Relaxed point defects in K2SrTh2Mo6O24 (P-1)

Each is one defect in a periodic cell, named by the atoms that it adds and removes. Nearby atoms may have rearranged, and its site needn't be the most stable one. Unless it was free, the lattice is the bulk crystal's, which may come from another functional.

Cd in place of one Sr atom (CdK8Mo24O96Sr3Th8), loosely relaxed in r2SCAN:
140
Lattice="-6.9739 -8.2988 0.0009 -9.0168 8.1812 -0.0089 3.5847 3.6772 -15.159" pbc="T T T"
Mo -5.973 1.511 -15.096
Mo -6.968 9.755 -15.115
Mo -9.011 0.729 -14.877
Mo -1.022 0.839 -14.864
O -1.2 5.528 -14.274
O -8.319 8.45 -14.274
O -7.304 0.161 -14.245
O -6.124 2.982 -14.194
O 1.921 3.052 -14.215
O -9.216 5.501 -14.248
O -3.061 7.76 -14.074
O -5.697 -2.109 -13.958
O -2.044 -0.407 -14.032
O -4.771 0.66 -13.951
O -3.921 5.266 -14.022
O -6.725 6.132 -14
O -5.773 8.882 -13.989
O -2.937 -2.881 -13.856
O -9.296 2.147 -13.933
O -1.282 2.255 -13.912
Th -5.012 7.086 -12.789
Th -4.03 -1.092 -12.711
K -11.823 2.932 -12.703
K -3.845 3.002 -12.679
Sr -7.83 4.077 -12.747
Sr 0.194 4.133 -12.736
O -4.94 -2.888 -11.281
O -11.069 0.642 -11.331
O -3.082 0.744 -11.262
O -5.957 5.356 -11.332
O -2.231 -1.953 -11.195
O -6.322 2.276 -11.172
O 1.67 2.34 -11.181
O -9.425 2.835 -11.17
O -3.246 6.231 -11.217
O -5.691 -0.41 -11.061
O -1.424 2.922 -11.137
O -8.575 5.768 -11.058
O -6.7 7.84 -11.098
O -7.546 -2.492 -11.033
O -8.356 0.195 -11.03
O -0.361 0.279 -11.021
Mo -9.734 1.319 -10.393
Mo -1.72 1.41 -10.352
Mo -6.577 0.941 -10.121
Mo -7.583 9.176 -10.147
Mo -8.944 -1.854 -10.042
Mo -9.959 6.411 -10.049
Mo -6.822 6.018 -9.861
Mo -5.811 -2.231 -9.817
O -7.151 -1.061 -9.077
O -8.025 1.685 -9.052
O -8.156 7.188 -9.103
O -9.809 -0.462 -9.017
O -1.79 -0.392 -8.985
O -0.009 1.752 -9.03
O -7.249 4.519 -9.008
O -6.231 -3.722 -8.945
O -4.44 -1.613 -8.867
O -10.62 2.023 -8.862
O -10.138 5.065 -8.902
O -2.131 5.114 -8.88
O -5.459 6.629 -8.9
O -5.363 1.123 -8.819
O -2.595 2.094 -8.803
O -6.374 9.364 -8.839
K -3.613 -4.399 -8.453
K -4.625 3.835 -8.519
Th -8.902 3.376 -7.638
Th -0.889 3.409 -7.575
Th -11.535 0.159 -7.546
Th -3.538 0.205 -7.534
K -7.795 -0.242 -6.669
K -8.822 7.976 -6.678
O -7.057 2.5 -6.432
O -6.043 -5.782 -6.309
O -10.268 -1.547 -6.273
O -9.818 1.498 -6.341
O -1.843 1.498 -6.253
O -7.985 5.212 -6.313
O -6.959 -3.051 -6.238
O -2.293 -1.475 -6.225
O -5.186 -0.93 -6.176
O -6.195 7.323 -6.195
O -12.411 1.851 -6.125
O -4.42 1.872 -6.128
O -10.623 3.988 -6.14
O -2.627 4.003 -6.139
O -5.275 4.661 -6.113
O -4.247 -3.579 -6.019
Mo -6.613 5.81 -5.354
Mo -5.602 -2.406 -5.283
Mo -2.472 -2.814 -5.076
Mo -5.877 2.632 -5.087
Mo -3.473 5.409 -5.125
Mo -4.823 -5.597 -5.007
Mo -10.691 2.183 -4.792
Mo -2.752 2.194 -4.735
O -5.716 -4.254 -4.063
O -3.861 -2.136 -4.051
O -6.229 1.292 -4.097
O -12.057 3.304 -4.115
O -4.115 3.357 -4.148
O -6.748 3.988 -4.14
O -4.869 6.05 -4.133
O -9.167 -2.705 -3.955
O -11.001 0.659 -4.035
O -14.082 1.244 -3.973
O -3.144 0.716 -3.909
O -9.325 2.827 -3.88
O -10.197 5.541 -3.932
O -7.474 6.453 -3.874
O -6.468 -1.75 -3.828
O -1.395 2.86 -3.821
K -8.422 0.467 -2.623
K -0.58 0.608 -2.462
Th -8.356 4.64 -2.457
Th -7.358 -3.57 -2.419
Sr -12.58 -0.587 -2.426
Cd -4.437 -0.656 -2.329
O -8.42 -1.78 -1.269
O -11.115 1.304 -1.264
O -7.556 2.823 -1.308
O -9.434 6.446 -1.303
O -6.599 -5.332 -1.191
O -5.636 -2.544 -1.201
O -3.052 1.341 -1.23
O -10.34 3.975 -1.157
O -6.669 5.628 -1.214
O -9.314 -4.257 -1.127
O -6.053 0.526 -1.139
O -5.047 3.354 -0.959
O -4.064 -4.861 -0.926
O -11.165 -2.008 -0.928
O -3.168 -1.898 -0.949
O -14.293 0.504 -0.946
Mo -11.371 2.728 -0.331
Mo -3.342 2.765 -0.303
Mo -6.351 1.969 -0.185
Mo -5.406 -6.192 -0.053

Cd in place of one Sr atom (CdK8Mo24O96Sr3Th8, charge +2), loosely relaxed in r2SCAN:
140
Lattice="-6.9739 -8.2988 0.0009 -9.0168 8.1812 -0.0089 3.5847 3.6772 -15.159" pbc="T T T"
Mo -6.925 9.756 -15.11
Mo -8.913 0.856 -15.026
Mo -5.906 1.502 -15.014
Mo -1.006 0.835 -14.868
O -1.247 5.048 -14.497
O -7.261 0.202 -14.258
O -8.279 8.463 -14.275
O -6.13 2.99 -14.179
O 1.956 3.051 -14.212
O -9.237 5.515 -14.243
O -2.053 -0.408 -14.06
O -2.966 7.624 -14.134
O -9.357 2.128 -13.965
O -4.06 5.339 -13.968
O -6.744 6.165 -13.966
O -5.708 8.897 -14.001
O -2.994 -2.857 -13.9
O -5.864 -2.113 -13.93
O -4.706 0.702 -13.926
O -1.242 2.206 -13.862
Th -4.007 -1.128 -12.674
K -11.798 2.984 -12.692
Sr 0.254 4.013 -12.656
Sr -7.835 4.109 -12.726
K -3.807 3.063 -12.636
Th -5.118 7.165 -12.647
O -4.942 -2.893 -11.308
O -11.094 0.672 -11.316
O -3.101 0.728 -11.286
O -5.983 5.36 -11.298
O -3.268 6.248 -11.252
O -2.246 -1.979 -11.196
O -6.332 2.274 -11.196
O -9.417 2.837 -11.177
O -7.568 -2.498 -11.083
O -5.697 -0.417 -11.092
O 1.672 2.332 -11.143
O -1.432 2.903 -11.118
O -6.729 7.832 -11.06
O -8.367 0.198 -11.047
O -0.373 0.268 -11.008
O -8.588 5.763 -11.031
Mo -9.73 1.33 -10.387
Mo -1.745 1.381 -10.356
Mo -6.584 0.936 -10.152
Mo -8.956 -1.858 -10.079
Mo -7.614 9.187 -10.088
Mo -9.979 6.399 -10.032
Mo -5.829 -2.235 -9.833
Mo -6.852 6.01 -9.818
O -7.166 -1.075 -9.11
O -8.028 1.676 -9.063
O -8.181 7.183 -9.07
O -6.253 -3.735 -8.986
O -9.817 -0.471 -9.035
O -1.818 -0.393 -8.998
O -0.025 1.737 -9.014
O -7.261 4.504 -8.975
O -4.461 -1.62 -8.888
O -10.612 2.022 -8.859
O -10.149 5.06 -8.886
O -2.152 5.112 -8.918
O -5.476 6.62 -8.876
O -5.38 1.119 -8.842
O -2.619 2.085 -8.815
O -6.385 9.35 -8.81
K -3.617 -4.408 -8.507
K -4.638 3.836 -8.505
Th -8.892 3.345 -7.63
Th -0.928 3.423 -7.593
Th -11.523 0.137 -7.546
Th -3.564 0.232 -7.545
K -7.817 -0.26 -6.706
K -8.837 7.976 -6.637
O -7.078 2.461 -6.354
O -6.06 -5.777 -6.338
O -6.965 -3.051 -6.285
O -2.314 -1.479 -6.284
O -9.834 1.485 -6.341
O -1.852 1.518 -6.26
O -7.999 5.195 -6.289
O -10.28 -1.558 -6.243
O -5.207 -0.924 -6.215
O -10.642 3.982 -6.164
O -6.196 7.308 -6.178
O -4.252 -3.589 -6.059
O -12.419 1.846 -6.135
O -4.434 1.873 -6.095
O -2.634 4.006 -6.113
O -5.289 4.646 -6.087
Mo -6.613 5.791 -5.353
Mo -5.618 -2.398 -5.321
Mo -2.5 -2.823 -5.157
Mo -3.478 5.409 -5.082
Mo -4.84 -5.594 -5.049
Mo -5.875 2.618 -5.033
Mo -10.722 2.178 -4.808
Mo -2.737 2.213 -4.737
O -5.723 -4.238 -4.099
O -3.888 -2.145 -4.109
O -12.073 3.301 -4.135
O -4.105 3.363 -4.118
O -6.759 3.992 -4.101
O -4.879 6.046 -4.1
O -11.009 0.656 -4.038
O -14.102 1.252 -4.002
O -6.178 1.302 -3.99
O -10.244 5.567 -3.972
O -9.165 -2.688 -3.921
O -6.495 -1.739 -3.878
O -3.103 0.713 -3.915
O -9.342 2.835 -3.91
O -7.502 6.456 -3.866
O -1.387 2.886 -3.826
K -8.499 0.371 -2.755
Th -8.479 4.686 -2.581
Sr -12.628 -0.502 -2.506
K -0.489 0.622 -2.537
Th -7.287 -3.536 -2.443
Cd -4.159 -0.679 -2.408
O -7.608 2.664 -1.395
O -2.944 1.377 -1.289
O -9.429 6.462 -1.332
O -6.559 -5.312 -1.241
O -5.606 -2.454 -1.205
O -8.44 -1.76 -1.24
O -11.118 1.312 -1.232
O -10.3 3.97 -1.154
O -6.726 5.531 -1.213
O -9.234 -4.241 -1.131
O -4.045 -4.829 -0.917
O -11.219 -1.948 -0.939
O -3.132 -1.908 -0.94
O -14.281 0.52 -0.945
O -4.989 3.356 -0.887
O -5.585 0.736 -0.452
Mo -3.265 2.791 -0.371
Mo -11.362 2.746 -0.309
Mo -5.407 -6.169 -0.063
Mo -6.573 2.354 -0.016

Cd in place of one Sr atom (CdK8Mo24O96Sr3Th8, charge -2), loosely relaxed in r2SCAN:
140
Lattice="-6.9739 -8.2988 0.0009 -9.0168 8.1812 -0.0089 3.5847 3.6772 -15.159" pbc="T T T"
Mo -5.955 1.481 -15.093
Mo -6.999 9.744 -15.131
Mo -9.007 0.737 -14.864
Mo -1.072 0.817 -14.919
O -9.234 5.482 -14.257
O -8.339 8.425 -14.319
O -7.314 0.157 -14.219
O -6.104 2.97 -14.21
O 1.888 3.032 -14.211
O -1.211 5.519 -14.246
O -3.062 7.762 -14.069
O -2.057 -0.439 -14.044
O -1.324 2.237 -13.962
O -3.931 5.265 -14.001
O -6.734 6.143 -13.996
O -5.789 8.877 -14.001
O -2.949 -2.907 -13.853
O -5.702 -2.128 -13.922
O -4.774 0.639 -13.924
O -9.295 2.156 -13.92
Sr -7.817 4.077 -12.757
Th -5.009 7.105 -12.78
Th -4.016 -1.12 -12.68
K -11.834 2.91 -12.703
K -3.849 2.987 -12.665
Sr 0.19 4.111 -12.725
O -4.926 -2.933 -11.265
O -11.045 0.648 -11.324
O -3.06 0.714 -11.271
O -5.936 5.355 -11.349
O -2.212 -1.997 -11.177
O -6.282 2.252 -11.191
O 1.683 2.336 -11.184
O -9.393 2.829 -11.167
O -1.417 2.902 -11.177
O -3.233 6.234 -11.224
O -5.678 -0.455 -11.069
O -8.546 5.754 -11.059
O -6.68 7.843 -11.097
O -7.536 -2.522 -11.024
O -8.336 0.184 -11.028
O -0.338 0.271 -11.029
Mo -9.71 1.322 -10.371
Mo -1.7 1.402 -10.366
Mo -6.555 0.918 -10.137
Mo -7.576 9.18 -10.136
Mo -8.935 -1.873 -10.035
Mo -9.932 6.38 -10.033
Mo -6.794 6.017 -9.869
Mo -5.799 -2.271 -9.794
O -7.139 -1.09 -9.07
O -7.979 1.663 -9.058
O -8.13 7.182 -9.105
O -9.785 -0.472 -9.022
O -1.761 -0.406 -8.995
O -0.004 1.743 -9.04
O -7.199 4.517 -9.016
O -6.228 -3.749 -8.919
O -4.424 -1.648 -8.854
O -5.328 1.075 -8.851
O -10.084 5.053 -8.883
O -2.14 5.092 -8.888
O -5.431 6.632 -8.914
O -10.577 2.006 -8.846
O -2.589 2.09 -8.841
O -6.364 9.371 -8.836
K -3.547 -4.395 -8.436
K -4.644 3.796 -8.432
Th -11.514 0.146 -7.532
Th -3.482 0.211 -7.525
Th -8.732 3.341 -7.524
Th -0.94 3.376 -7.486
K -7.708 -0.158 -6.665
K -8.808 8.003 -6.684
O -7.027 2.598 -6.398
O -6.008 -5.799 -6.314
O -10.26 -1.49 -6.306
O -9.794 1.479 -6.3
O -1.84 1.521 -6.301
O -4.428 1.908 -6.263
O -8.035 5.343 -6.345
O -6.94 -3.06 -6.223
O -2.268 -1.494 -6.22
O -5.152 -0.929 -6.162
O -2.69 4.081 -6.17
O -6.182 7.354 -6.184
O -12.377 1.859 -6.119
O -10.587 3.976 -6.105
O -5.289 4.746 -6.089
O -4.224 -3.595 -6.019
Mo -5.579 -2.405 -5.275
Mo -6.655 5.83 -5.332
Mo -10.451 -2.808 -5.107
Mo -2.449 -2.835 -5.073
Mo -4.796 -5.598 -5.013
Mo -5.695 2.683 -4.963
Mo -10.67 2.177 -4.769
Mo -3.013 2.176 -4.78
O -5.702 -4.267 -4.07
O -3.85 -2.161 -4.05
O -12.039 3.305 -4.098
O -4.113 3.618 -4.084
O -6.794 4.136 -4.126
O -4.843 6.187 -4.14
O -9.134 -2.575 -3.981
O -10.997 0.665 -3.998
O -14.051 1.247 -3.966
O -6.214 1.389 -3.988
O -3.22 0.692 -3.879
O -10.192 5.545 -3.911
O -7.505 6.548 -3.86
O -6.452 -1.762 -3.829
O -9.313 2.816 -3.843
O -1.532 2.925 -3.823
K -8.392 0.422 -2.642
K -0.602 0.606 -2.612
Th -7.483 -3.709 -2.54
Th -8.32 4.66 -2.492
Sr -12.589 -0.565 -2.406
Cd -4.451 -0.645 -2.358
O -8.423 -1.84 -1.278
O -7.566 2.817 -1.288
O -9.463 6.456 -1.31
O -6.627 -5.371 -1.205
O -5.678 -2.61 -1.232
O -11.116 1.302 -1.249
O -3.046 1.317 -1.19
O -10.351 3.968 -1.17
O -6.666 5.642 -1.197
O -9.347 -4.274 -1.084
O -6.066 0.516 -1.111
O -3.197 -1.899 -0.974
O -4.085 -4.888 -0.945
O -11.166 -2.026 -0.916
O -14.322 0.481 -0.948
O -5.054 3.334 -0.941
Mo -11.381 2.738 -0.329
Mo -3.355 2.732 -0.263
Mo -6.369 1.968 -0.173
Mo -5.43 -6.21 -0.062

Cd in place of one Sr atom (CdK8Mo24O96Sr3Th8, charge +1, atomic moments summing to 0.8 μB), loosely relaxed in r2SCAN:
140
Lattice="-6.9739 -8.2988 0.0009 -9.0168 8.1812 -0.0089 3.5847 3.6772 -15.159" pbc="T T T"
Mo -5.972 1.48 -15.092
Mo -6.972 9.757 -15.117
Mo -9.095 0.766 -14.919
Mo -1.025 0.847 -14.872
O -7.31 0.039 -14.307
O -1.162 5.581 -14.31
O -8.317 8.45 -14.283
O -6.16 2.947 -14.198
O 1.908 3.053 -14.217
O -9.207 5.515 -14.241
O -3.059 7.76 -14.084
O -5.601 -2.193 -13.989
O -2.051 -0.393 -14.023
O -3.916 5.254 -14.04
O -6.714 6.137 -14.004
O -5.767 8.89 -13.995
O -4.826 0.623 -13.923
O -9.282 2.139 -13.898
O -1.278 2.265 -13.922
O -2.911 -2.879 -13.832
Th -5.032 7.106 -12.761
K -11.865 2.948 -12.655
Sr -7.832 4.096 -12.729
Sr 0.194 4.095 -12.701
Th -3.964 -1.098 -12.649
K -3.878 3.005 -12.642
O -4.936 -2.886 -11.291
O -11.068 0.648 -11.336
O -3.08 0.738 -11.252
O -5.953 5.362 -11.332
O -2.221 -1.965 -11.172
O -6.319 2.278 -11.183
O 1.667 2.344 -11.177
O -9.428 2.843 -11.168
O -3.245 6.237 -11.236
O -5.688 -0.409 -11.074
O -1.431 2.921 -11.135
O -6.697 7.845 -11.095
O -7.545 -2.49 -11.05
O -8.352 0.203 -11.044
O -0.358 0.281 -11.013
O -8.569 5.773 -11.044
Mo -9.73 1.324 -10.395
Mo -1.715 1.411 -10.343
Mo -8.945 -1.855 -10.055
Mo -6.576 0.943 -10.132
Mo -7.583 9.182 -10.137
Mo -9.947 6.414 -10.024
Mo -6.817 6.02 -9.853
Mo -5.814 -2.231 -9.821
O -7.153 -1.062 -9.091
O -8.023 1.686 -9.061
O -8.148 7.195 -9.093
O -6.234 -3.723 -8.956
O -9.805 -0.464 -9.028
O -1.784 -0.387 -8.976
O -0.008 1.757 -9.029
O -7.241 4.522 -9.004
O -4.443 -1.609 -8.876
O -10.616 2.021 -8.863
O -10.123 5.071 -8.879
O -2.134 5.114 -8.895
O -5.452 6.631 -8.897
O -5.365 1.123 -8.828
O -2.594 2.097 -8.801
O -6.37 9.369 -8.837
K -3.606 -4.392 -8.463
K -4.626 3.834 -8.502
Th -8.894 3.369 -7.636
Th -0.896 3.418 -7.573
Th -11.526 0.154 -7.549
Th -3.547 0.212 -7.535
K -7.795 -0.243 -6.682
K -8.827 7.975 -6.67
O -7.055 2.5 -6.423
O -6.048 -5.788 -6.311
O -10.265 -1.544 -6.255
O -9.82 1.498 -6.343
O -1.846 1.504 -6.252
O -7.982 5.211 -6.306
O -6.957 -3.056 -6.247
O -2.307 -1.476 -6.24
O -5.194 -0.928 -6.18
O -6.192 7.324 -6.188
O -12.41 1.85 -6.127
O -4.42 1.878 -6.123
O -10.628 3.989 -6.143
O -2.629 4.006 -6.123
O -5.272 4.664 -6.098
O -4.25 -3.587 -6.023
Mo -6.611 5.812 -5.35
Mo -5.607 -2.402 -5.287
Mo -2.487 -2.816 -5.099
Mo -5.877 2.634 -5.077
Mo -3.473 5.413 -5.109
Mo -4.825 -5.601 -5.019
Mo -10.697 2.181 -4.797
Mo -2.753 2.193 -4.735
O -5.718 -4.258 -4.066
O -3.875 -2.139 -4.064
O -6.221 1.292 -4.087
O -12.058 3.298 -4.117
O -4.12 3.35 -4.131
O -6.754 3.989 -4.129
O -4.872 6.049 -4.115
O -10.996 0.656 -4.039
O -14.077 1.241 -3.977
O -9.17 -2.708 -3.933
O -3.141 0.709 -3.916
O -9.326 2.826 -3.885
O -10.216 5.552 -3.944
O -7.484 6.456 -3.868
O -6.486 -1.758 -3.837
O -1.395 2.857 -3.816
K -8.403 0.442 -2.659
Sr -12.584 -0.551 -2.456
K -0.525 0.594 -2.515
Th -8.425 4.651 -2.516
Th -7.339 -3.586 -2.442
Cd -4.39 -0.646 -2.348
O -8.43 -1.794 -1.252
O -11.124 1.303 -1.258
O -3.061 1.323 -1.264
O -7.511 2.854 -1.336
O -9.455 6.45 -1.319
O -6.605 -5.338 -1.181
O -5.645 -2.541 -1.201
O -10.338 3.972 -1.166
O -6.758 5.699 -1.186
O -9.318 -4.281 -1.132
O -6.027 0.557 -1.14
O -3.175 -1.902 -0.956
O -4.068 -4.854 -0.92
O -11.204 -2.065 -0.901
O -14.279 0.506 -0.936
O -5.044 3.453 -0.906
Mo -11.373 2.73 -0.325
Mo -3.252 2.712 -0.263
Mo -6.365 1.986 -0.191
Mo -5.401 -6.189 -0.045
